Relaxed structures from a DFT study of these cases:
- SiHCl3 adsorbed on bare Si(100), with buckled dimers (p(2×2))
- the reaction SiHCl3 → SiHCl2* + Cl* on bare Si(100), with buckled dimers (p(2×2))

They can include metastable forms and reference structures, such as a clean host or a free molecule. Learned potentials proposed many of the starting structures, and made any amorphous part.

A slab (Cl3H17Si57), relaxed in r2SCAN+rVV10 with the first 32 atoms held:
77
Lattice="10.8715 0 0 0 10.8715 0 0 0 27.5" pbc="T T F"
H 0.814 0.798 6.007
H 6.227 0.815 6
H 1.92 1.904 6.007
H 7.338 1.927 6
H 3.515 3.532 6.007
H 8.969 3.509 6
H 4.622 4.638 6.007
H 10.08 4.62 6
H 6.25 6.233 6.007
H 0.791 6.251 6
H 7.356 7.339 6.007
H 1.903 7.362 6
H 3.533 8.945 6
H 8.951 8.968 6.007
H 4.644 10.056 6
H 10.057 10.074 6.007
Si 0 0 6.928
Si 5.436 0 6.928
Si 2.718 2.718 6.928
Si 8.154 2.718 6.928
Si 0 5.436 6.928
Si 5.436 5.436 6.928
Si 2.718 8.154 6.928
Si 8.154 8.154 6.928
Si 4.077 1.359 8.287
Si 9.513 1.359 8.287
Si 1.359 4.077 8.287
Si 6.795 4.077 8.287
Si 4.077 6.795 8.287
Si 9.513 6.795 8.287
Si 1.359 9.513 8.287
Si 6.795 9.513 8.287
Si 8.144 0.009 9.643
Si 5.484 2.671 9.643
Si 10.824 2.766 9.641
Si 2.71 5.444 9.644
Si 8.163 5.425 9.643
Si 0.049 8.106 9.642
Si 5.389 8.202 9.641
Si 2.726 10.864 9.645
Si 1.333 1.384 10.9
Si 4.099 4.052 10.903
Si 6.77 6.815 10.896
Si 9.534 9.487 10.897
Si 6.819 1.336 11.101
Si 9.491 4.099 11.1
Si 1.384 6.772 11.1
Si 4.056 9.538 11.099
Si 10.864 0.001 12.221
Si 2.718 2.716 12.23
Si 5.433 5.439 12.226
Si 8.152 8.148 12.221
Si 5.438 0.002 12.51
Si 8.157 2.715 12.508
Si 0.004 5.433 12.506
Si 2.718 8.16 12.505
Si 1.206 9.522 13.745
Si 9.669 1.361 13.766
Si 4.083 1.514 13.763
Si 1.351 3.918 13.764
Si 6.645 4.075 13.755
Si 4.224 6.803 13.759
Si 9.528 6.953 13.756
Si 6.8 9.36 13.752
Si 2.029 0.699 14.505
Si 3.41 4.742 14.479
Si 7.474 6.129 14.48
Si 8.859 10.17 14.492
Si 0.446 2.271 15.24
Si 4.981 3.181 15.213
Si 5.899 7.698 15.2
Si 10.44 8.603 15.222
Cl 3.198 9.826 17.017
Cl 6.314 0.169 17.122
Si 4.894 10.006 18.15
H 5.385 8.67 18.49
Cl 4.43 0.167 19.833

A slab (Cl3H17Si57), relaxed in r2SCAN+rVV10 with the first 32 atoms held:
77
Lattice="10.8715 0 0 0 10.8715 0 0 0 27.5" pbc="T T F"
H 0.814 0.798 6.007
H 6.227 0.815 6
H 1.92 1.904 6.007
H 7.338 1.927 6
H 3.515 3.532 6.007
H 8.969 3.509 6
H 4.622 4.638 6.007
H 10.08 4.62 6
H 6.25 6.233 6.007
H 0.791 6.251 6
H 7.356 7.339 6.007
H 1.903 7.362 6
H 3.533 8.945 6
H 8.951 8.968 6.007
H 4.644 10.056 6
H 10.057 10.074 6.007
Si 0 0 6.928
Si 5.436 0 6.928
Si 2.718 2.718 6.928
Si 8.154 2.718 6.928
Si 0 5.436 6.928
Si 5.436 5.436 6.928
Si 2.718 8.154 6.928
Si 8.154 8.154 6.928
Si 4.077 1.359 8.287
Si 9.513 1.359 8.287
Si 1.359 4.077 8.287
Si 6.795 4.077 8.287
Si 4.077 6.795 8.287
Si 9.513 6.795 8.287
Si 1.359 9.513 8.287
Si 6.795 9.513 8.287
Si 8.135 0.022 9.641
Si 5.481 2.674 9.643
Si 10.83 2.754 9.644
Si 2.713 5.443 9.647
Si 8.164 5.424 9.645
Si 0.043 8.111 9.639
Si 5.396 8.196 9.642
Si 2.728 10.861 9.645
Si 1.338 1.372 10.915
Si 4.106 4.054 10.911
Si 6.778 6.814 10.908
Si 9.528 9.501 10.885
Si 6.81 1.346 11.109
Si 9.488 4.085 11.092
Si 1.379 6.777 11.091
Si 4.065 9.538 11.093
Si 10.839 0.012 12.224
Si 2.716 2.719 12.236
Si 5.441 5.439 12.243
Si 8.132 8.192 12.205
Si 5.432 0.001 12.516
Si 8.153 2.723 12.522
Si 0.008 5.418 12.482
Si 2.736 8.144 12.491
Si 9.449 6.886 13.677
Si 6.82 9.38 13.75
Si 1.274 9.563 13.713
Si 9.64 1.326 13.758
Si 4.083 1.52 13.776
Si 1.361 3.932 13.763
Si 6.643 4.079 13.788
Si 4.232 6.8 13.768
Si 2.008 0.762 14.502
Si 3.414 4.749 14.504
Si 7.403 6.153 14.528
Si 10.311 8.699 14.906
Si 8.61 10.402 14.899
Si 0.408 2.293 15.201
Si 4.984 3.172 15.235
Si 5.859 7.758 15.217
Cl 1.68 6.753 16.885
Cl 8.13 10.87 16.869
Si 10.825 7.883 17.026
Cl 9.288 6.658 17.633
H 0.184 8.871 18.098

A slab (Cl3H17Si57), relaxed in r2SCAN+rVV10 with the first 32 atoms held:
77
Lattice="10.8715 0 0 0 10.8715 0 0 0 27.5" pbc="T T F"
H 0.814 0.798 6.007
H 6.227 0.815 6
H 1.92 1.904 6.007
H 7.338 1.927 6
H 3.515 3.532 6.007
H 8.969 3.509 6
H 4.622 4.638 6.007
H 10.08 4.62 6
H 6.25 6.233 6.007
H 0.791 6.251 6
H 7.356 7.339 6.007
H 1.903 7.362 6
H 3.533 8.945 6
H 8.951 8.968 6.007
H 4.644 10.056 6
H 10.057 10.074 6.007
Si 0 0 6.928
Si 5.436 0 6.928
Si 2.718 2.718 6.928
Si 8.154 2.718 6.928
Si 0 5.436 6.928
Si 5.436 5.436 6.928
Si 2.718 8.154 6.928
Si 8.154 8.154 6.928
Si 4.077 1.359 8.287
Si 9.513 1.359 8.287
Si 1.359 4.077 8.287
Si 6.795 4.077 8.287
Si 4.077 6.795 8.287
Si 9.513 6.795 8.287
Si 1.359 9.513 8.287
Si 6.795 9.513 8.287
Si 8.145 0.009 9.644
Si 5.483 2.671 9.643
Si 10.823 2.766 9.64
Si 2.71 5.446 9.644
Si 8.164 5.427 9.643
Si 0.048 8.107 9.644
Si 5.388 8.2 9.641
Si 2.726 10.863 9.644
Si 1.335 1.386 10.896
Si 4.102 4.057 10.9
Si 6.772 6.819 10.898
Si 9.538 9.492 10.901
Si 6.818 1.336 11.1
Si 9.491 4.1 11.099
Si 1.383 6.77 11.102
Si 4.052 9.532 11.097
Si 0.001 0.004 12.225
Si 2.717 2.723 12.22
Si 5.44 5.438 12.228
Si 8.154 8.155 12.224
Si 8.158 2.717 12.507
Si 0.005 5.429 12.509
Si 2.721 8.15 12.51
Si 5.432 10.869 12.502
Si 4.067 1.51 13.739
Si 1.207 9.514 13.748
Si 9.676 1.372 13.763
Si 1.358 3.916 13.768
Si 6.641 4.065 13.761
Si 4.233 6.794 13.764
Si 9.511 6.937 13.752
Si 6.787 9.361 13.754
Si 2.029 0.683 14.527
Si 3.42 4.731 14.488
Si 7.452 6.126 14.487
Si 8.844 10.188 14.469
Si 4.984 3.149 15.213
Si 5.89 7.703 15.217
Si 10.405 8.614 15.188
Si 0.444 2.276 15.252
Cl 3.404 10.511 17.038
Cl 2.527 7.301 17.229
Si 2.308 9.126 18.09
H 0.901 9.534 18.078
Cl 3.03 9.069 19.981

A slab (Cl3H17Si57), relaxed in r2SCAN+rVV10 with the first 32 atoms held:
77
Lattice="10.8715 0 0 0 10.8715 0 0 0 27.5" pbc="T T F"
H 0.814 0.798 6.007
H 6.227 0.815 6
H 1.92 1.904 6.007
H 7.338 1.927 6
H 3.515 3.532 6.007
H 8.969 3.509 6
H 4.622 4.638 6.007
H 10.08 4.62 6
H 6.25 6.233 6.007
H 0.791 6.251 6
H 7.356 7.339 6.007
H 1.903 7.362 6
H 3.533 8.945 6
H 8.951 8.968 6.007
H 4.644 10.056 6
H 10.057 10.074 6.007
Si 0 0 6.928
Si 5.436 0 6.928
Si 2.718 2.718 6.928
Si 8.154 2.718 6.928
Si 0 5.436 6.928
Si 5.436 5.436 6.928
Si 2.718 8.154 6.928
Si 8.154 8.154 6.928
Si 4.077 1.359 8.287
Si 9.513 1.359 8.287
Si 1.359 4.077 8.287
Si 6.795 4.077 8.287
Si 4.077 6.795 8.287
Si 9.513 6.795 8.287
Si 1.359 9.513 8.287
Si 6.795 9.513 8.287
Si 8.133 0.019 9.642
Si 5.481 2.673 9.643
Si 10.829 2.758 9.643
Si 2.711 5.441 9.647
Si 8.164 5.426 9.645
Si 0.043 8.111 9.638
Si 5.4 8.196 9.644
Si 2.729 10.861 9.644
Si 1.339 1.376 10.908
Si 4.101 4.049 10.91
Si 6.782 6.815 10.915
Si 9.526 9.498 10.885
Si 6.808 1.344 11.109
Si 9.488 4.09 11.093
Si 1.378 6.776 11.091
Si 4.068 9.538 11.092
Si 10.834 0.022 12.209
Si 2.714 2.714 12.241
Si 5.435 5.437 12.237
Si 8.141 8.188 12.222
Si 5.431 0.001 12.52
Si 8.153 2.723 12.516
Si 0.01 5.418 12.489
Si 2.735 8.146 12.484
Si 9.46 6.88 13.709
Si 1.267 9.574 13.685
Si 9.646 1.336 13.751
Si 4.075 1.513 13.786
Si 1.355 3.925 13.767
Si 6.634 4.069 13.777
Si 4.222 6.794 13.765
Si 6.828 9.387 13.756
Si 1.998 0.756 14.522
Si 3.406 4.742 14.507
Si 7.391 6.145 14.501
Si 10.32 8.714 14.906
Si 8.62 10.418 14.897
Si 0.397 2.298 15.218
Si 4.983 3.168 15.236
Si 5.865 7.746 15.199
Cl 8.146 0.025 16.866
Cl 1.451 6.531 16.888
Si 0.233 8.195 17.035
Cl 1.359 9.777 17.708
H 10.096 7.888 18.07

A slab (Cl3H17Si57), relaxed in r2SCAN+rVV10 with the first 32 atoms held:
77
Lattice="10.8715 0 0 0 10.8715 0 0 0 27.5" pbc="T T F"
H 0.814 0.798 6.007
H 6.227 0.815 6
H 1.92 1.904 6.007
H 7.338 1.927 6
H 3.515 3.532 6.007
H 8.969 3.509 6
H 4.622 4.638 6.007
H 10.08 4.62 6
H 6.25 6.233 6.007
H 0.791 6.251 6
H 7.356 7.339 6.007
H 1.903 7.362 6
H 3.533 8.945 6
H 8.951 8.968 6.007
H 4.644 10.056 6
H 10.057 10.074 6.007
Si 0 0 6.928
Si 5.436 0 6.928
Si 2.718 2.718 6.928
Si 8.154 2.718 6.928
Si 0 5.436 6.928
Si 5.436 5.436 6.928
Si 2.718 8.154 6.928
Si 8.154 8.154 6.928
Si 4.077 1.359 8.287
Si 9.513 1.359 8.287
Si 1.359 4.077 8.287
Si 6.795 4.077 8.287
Si 4.077 6.795 8.287
Si 9.513 6.795 8.287
Si 1.359 9.513 8.287
Si 6.795 9.513 8.287
Si 8.143 0.016 9.644
Si 5.476 2.684 9.645
Si 10.826 2.762 9.644
Si 2.71 5.445 9.647
Si 8.174 5.416 9.64
Si 0.037 8.112 9.643
Si 5.393 8.195 9.638
Si 2.724 10.865 9.646
Si 1.334 1.385 10.909
Si 4.101 4.064 10.922
Si 6.78 6.806 10.884
Si 9.528 9.498 10.907
Si 6.822 1.356 11.093
Si 9.497 4.092 11.109
Si 1.366 6.765 11.091
Si 4.058 9.53 11.09
Si 2.715 2.719 12.242
Si 5.483 5.416 12.23
Si 8.169 8.124 12.204
Si 0.003 10.867 12.239
Si 5.432 0.018 12.479
Si 8.155 2.72 12.527
Si 0 5.433 12.521
Si 2.703 8.152 12.481
Si 4.165 6.733 13.701
Si 9.469 6.925 13.739
Si 6.851 9.424 13.692
Si 9.673 1.363 13.777
Si 4.084 1.504 13.757
Si 1.347 3.916 13.786
Si 6.677 4.112 13.784
Si 1.213 9.495 13.762
Si 2.035 0.675 14.482
Si 3.425 4.67 14.502
Si 8.914 10.159 14.489
Si 7.695 5.919 14.927
Si 5.986 7.604 14.913
Si 0.473 2.235 15.217
Si 5.019 3.142 15.199
Si 10.435 8.555 15.19
Cl 5.422 8.164 16.836
Si 8.336 5.733 17.169
Cl 10.262 5.008 17.255
H 8.338 7.032 17.872
Cl 7.103 4.466 18.205

A slab (Cl3H17Si57), relaxed in r2SCAN+rVV10 with the first 32 atoms held:
77
Lattice="10.8715 0 0 0 10.8715 0 0 0 27.5" pbc="T T F"
H 0.814 0.798 6.007
H 6.227 0.815 6
H 1.92 1.904 6.007
H 7.338 1.927 6
H 3.515 3.532 6.007
H 8.969 3.509 6
H 4.622 4.638 6.007
H 10.08 4.62 6
H 6.25 6.233 6.007
H 0.791 6.251 6
H 7.356 7.339 6.007
H 1.903 7.362 6
H 3.533 8.945 6
H 8.951 8.968 6.007
H 4.644 10.056 6
H 10.057 10.074 6.007
Si 0 0 6.928
Si 5.436 0 6.928
Si 2.718 2.718 6.928
Si 8.154 2.718 6.928
Si 0 5.436 6.928
Si 5.436 5.436 6.928
Si 2.718 8.154 6.928
Si 8.154 8.154 6.928
Si 4.077 1.359 8.287
Si 9.513 1.359 8.287
Si 1.359 4.077 8.287
Si 6.795 4.077 8.287
Si 4.077 6.795 8.287
Si 9.513 6.795 8.287
Si 1.359 9.513 8.287
Si 6.795 9.513 8.287
Si 8.145 0.009 9.644
Si 5.483 2.672 9.642
Si 10.824 2.765 9.643
Si 2.71 5.446 9.643
Si 8.163 5.425 9.643
Si 0.05 8.105 9.64
Si 5.388 8.202 9.643
Si 2.726 10.864 9.645
Si 1.335 1.384 10.903
Si 4.101 4.056 10.899
Si 6.771 6.815 10.898
Si 9.54 9.488 10.897
Si 6.816 1.336 11.098
Si 9.49 4.099 11.101
Si 1.384 6.773 11.1
Si 4.053 9.537 11.101
Si 2.72 2.723 12.224
Si 5.436 5.437 12.229
Si 8.156 8.149 12.217
Si 0.001 10.87 12.227
Si 5.433 0.003 12.507
Si 8.152 2.714 12.506
Si 0.001 5.439 12.505
Si 2.715 8.158 12.51
Si 6.802 9.359 13.738
Si 9.663 1.355 13.754
Si 4.074 1.515 13.758
Si 1.352 3.925 13.759
Si 6.642 4.069 13.759
Si 4.225 6.8 13.76
Si 9.524 6.955 13.758
Si 1.203 9.511 13.769
Si 2.015 0.701 14.49
Si 3.412 4.739 14.487
Si 7.47 6.126 14.473
Si 8.844 10.176 14.512
Si 0.44 2.27 15.216
Si 4.981 3.168 15.217
Si 5.905 7.699 15.194
Si 10.429 8.596 15.244
Cl 7.473 0.58 17.04
Cl 4.251 10.566 17.166
Si 6.041 10.464 18.127
H 6.446 9.067 18.292
Cl 5.879 0.51 19.926

A slab (Cl3H17Si57), relaxed in r2SCAN+rVV10 with the first 32 atoms held:
77
Lattice="10.8715 0 0 0 10.8715 0 0 0 27.5" pbc="T T F"
H 0.814 0.798 6.007
H 6.227 0.815 6
H 1.92 1.904 6.007
H 7.338 1.927 6
H 3.515 3.532 6.007
H 8.969 3.509 6
H 4.622 4.638 6.007
H 10.08 4.62 6
H 6.25 6.233 6.007
H 0.791 6.251 6
H 7.356 7.339 6.007
H 1.903 7.362 6
H 3.533 8.945 6
H 8.951 8.968 6.007
H 4.644 10.056 6
H 10.057 10.074 6.007
Si 0 0 6.928
Si 5.436 0 6.928
Si 2.718 2.718 6.928
Si 8.154 2.718 6.928
Si 0 5.436 6.928
Si 5.436 5.436 6.928
Si 2.718 8.154 6.928
Si 8.154 8.154 6.928
Si 4.077 1.359 8.287
Si 9.513 1.359 8.287
Si 1.359 4.077 8.287
Si 6.795 4.077 8.287
Si 4.077 6.795 8.287
Si 9.513 6.795 8.287
Si 1.359 9.513 8.287
Si 6.795 9.513 8.287
Si 8.133 0.019 9.641
Si 5.481 2.673 9.643
Si 10.829 2.758 9.642
Si 2.711 5.441 9.647
Si 8.164 5.426 9.645
Si 0.043 8.111 9.638
Si 5.4 8.196 9.644
Si 2.729 10.861 9.644
Si 1.339 1.376 10.907
Si 4.101 4.049 10.91
Si 6.781 6.815 10.914
Si 9.525 9.497 10.884
Si 6.808 1.344 11.109
Si 9.487 4.09 11.093
Si 1.378 6.775 11.091
Si 4.069 9.539 11.092
Si 10.833 0.023 12.205
Si 2.715 2.713 12.241
Si 5.434 5.438 12.237
Si 8.14 8.187 12.221
Si 5.431 0.001 12.521
Si 8.153 2.723 12.516
Si 0.01 5.418 12.49
Si 2.736 8.146 12.483
Si 9.646 1.335 13.749
Si 9.461 6.882 13.711
Si 1.267 9.576 13.678
Si 4.077 1.514 13.786
Si 1.355 3.923 13.766
Si 6.632 4.07 13.777
Si 4.223 6.795 13.765
Si 6.828 9.386 13.756
Si 2 0.755 14.52
Si 3.406 4.741 14.504
Si 7.39 6.147 14.5
Si 10.324 8.716 14.905
Si 8.622 10.418 14.897
Si 0.397 2.297 15.217
Si 4.982 3.17 15.238
Si 5.863 7.747 15.202
Cl 8.151 0.026 16.866
Cl 1.358 6.442 16.885
Si 0.257 8.186 17.026
Cl 1.504 9.702 17.641
H 10.132 7.969 18.093
